Relaxed structures: ZrTa3C4

One point defect at a time was put into ZrTa3C4: C vacancy (next to 5 Ta and 1 Zr); Ta vacancy (site 1 of 2); Zr-on-Ta antisite (site 2 of 2). The perfect cell has 40 atoms. Its lattice was held, and the atoms relaxed.

A neutral C vacancy (next to 5 Ta and 1 Zr) in ZrTa3C4 (I4/mmm), 40-atom cell, relaxed in r2SCAN:
{"group": "I4", "cell": {"a": 10.107, "c": 9.019}, "sites": [["C", "2a", 0, 0, 0.2529], ["C", "4b", 0, 0.5, 0.5], ["C", "8c", 0.0993, 0.1991, 0.5007], ["C", "8c", 0.0993, 0.7015, 0.7532], ["C", "8c", 0.0997, 0.1998, 0.9986], ["C", "8c", 0.1014, 0.7005, 0.2472], ["Ta", "2a", 0, 0, 0.4881], ["Ta", "4b", 0, 0.5, 0.2511], ["Ta", "8c", 0.0981, 0.2057, 0.2503], ["Ta", "8c", 0.0995, 0.7007, 0.9951], ["Ta", "8c", 0.104, 0.2114, 0.7508], ["Zr", "2a", 0, 0, 0.0071], ["Zr", "8c", 0.0993, 0.7015, 0.5045]]}

A neutral C vacancy (next to 5 Ta and 1 Zr) in ZrTa3C4 (I4/mmm), 40-atom cell, relaxed in PBEsol:
{"group": "I4", "cell": {"a": 10.046, "c": 8.967}, "sites": [["C", "2a", 0, 0, 0.2526], ["C", "4b", 0, 0.5, 0.0001], ["C", "8c", 0.0993, 0.7015, 0.753], ["C", "8c", 0.0994, 0.199, 0.5009], ["C", "8c", 0.0997, 0.1998, 0.9987], ["C", "8c", 0.1014, 0.7004, 0.2473], ["Ta", "2a", 0, 0, 0.4886], ["Ta", "4b", 0, 0.5, 0.2509], ["Ta", "8c", 0.0985, 0.2049, 0.2503], ["Ta", "8c", 0.0995, 0.701, 0.9958], ["Ta", "8c", 0.1041, 0.2106, 0.7507], ["Zr", "2a", 0, 0, 0.0069], ["Zr", "8c", 0.0993, 0.7013, 0.5039]]}

A neutral Ta vacancy (site 1 of 2) in ZrTa3C4 (I4/mmm), 40-atom cell, relaxed in r2SCAN:
{"group": "I4/m", "cell": {"a": 10.107, "c": 9.019}, "sites": [["C", "4c", 0, 0.5, 0], ["C", "4e", 0, 0, 0.253], ["C", "8h", 0.1011, 0.1987, 0], ["C", "8h", 0.1056, 0.2104, 0.5], ["C", "16i", 0.0992, 0.6997, 0.247], ["Ta", "4d", 0, 0.5, 0.25], ["Ta", "8h", 0.0945, 0.7057, 0], ["Ta", "16i", 0.0997, 0.1956, 0.2571], ["Zr", "2a", 0, 0, 0], ["Zr", "8h", 0.0986, 0.7044, 0.5]]}

A neutral Ta vacancy (site 1 of 2) in ZrTa3C4 (I4/mmm), 40-atom cell, relaxed in PBEsol:
{"group": "I4/m", "cell": {"a": 10.046, "c": 8.967}, "sites": [["C", "4c", 0, 0.5, 0], ["C", "4e", 0, 0, 0.2532], ["C", "8h", 0.1011, 0.1988, 0], ["C", "8h", 0.1048, 0.2091, 0.5], ["C", "16i", 0.0994, 0.6997, 0.2472], ["Ta", "4d", 0, 0.5, 0.25], ["Ta", "8h", 0.0947, 0.7048, 0], ["Ta", "16i", 0.0996, 0.1966, 0.2561], ["Zr", "2a", 0, 0, 0], ["Zr", "8h", 0.099, 0.7041, 0.5]]}

A neutral Zr-on-Ta antisite (site 2 of 2) in ZrTa3C4 (I4/mmm), 40-atom cell, relaxed in r2SCAN:
{"group": "I-4", "cell": {"a": 10.107, "c": 9.019}, "sites": [["C", "4e", 0, 0, 0.2471], ["C", "4f", 0, 0.5, 0.5046], ["C", "8g", 0.0997, 0.1999, 0.5002], ["C", "8g", 0.0997, 0.1997, 0.9997], ["C", "8g", 0.1009, 0.6995, 0.7473], ["C", "8g", 0.1022, 0.7045, 0.2534], ["Ta", "2a", 0, 0, 0], ["Ta", "2d", 0, 0.5, 0.75], ["Ta", "8g", 0.0989, 0.2006, 0.7495], ["Ta", "8g", 0.1001, 0.199, 0.2502], ["Ta", "8g", 0.1003, 0.6999, 0.5007], ["Zr", "2b", 0, 0, 0.5], ["Zr", "2c", 0, 0.5, 0.25], ["Zr", "8g", 0.1004, 0.7004, 0.9998]]}

A neutral Zr-on-Ta antisite (site 2 of 2) in ZrTa3C4 (I4/mmm), 40-atom cell, relaxed in PBEsol:
{"group": "I-4", "cell": {"a": 10.046, "c": 8.967}, "sites": [["C", "4e", 0, 0, 0.2473], ["C", "4f", 0, 0.5, 0.5043], ["C", "8g", 0.0997, 0.1999, 0.5002], ["C", "8g", 0.0997, 0.1997, 0.9997], ["C", "8g", 0.1008, 0.6995, 0.7475], ["C", "8g", 0.1021, 0.7043, 0.2532], ["Ta", "2a", 0, 0, 0], ["Ta", "2d", 0, 0.5, 0.75], ["Ta", "8g", 0.0987, 0.2007, 0.7496], ["Ta", "8g", 0.1, 0.1993, 0.2501], ["Ta", "8g", 0.1003, 0.6998, 0.5006], ["Zr", "2b", 0, 0, 0.5], ["Zr", "2c", 0, 0.5, 0.25], ["Zr", "8g", 0.1004, 0.7003, 0.9998]]}
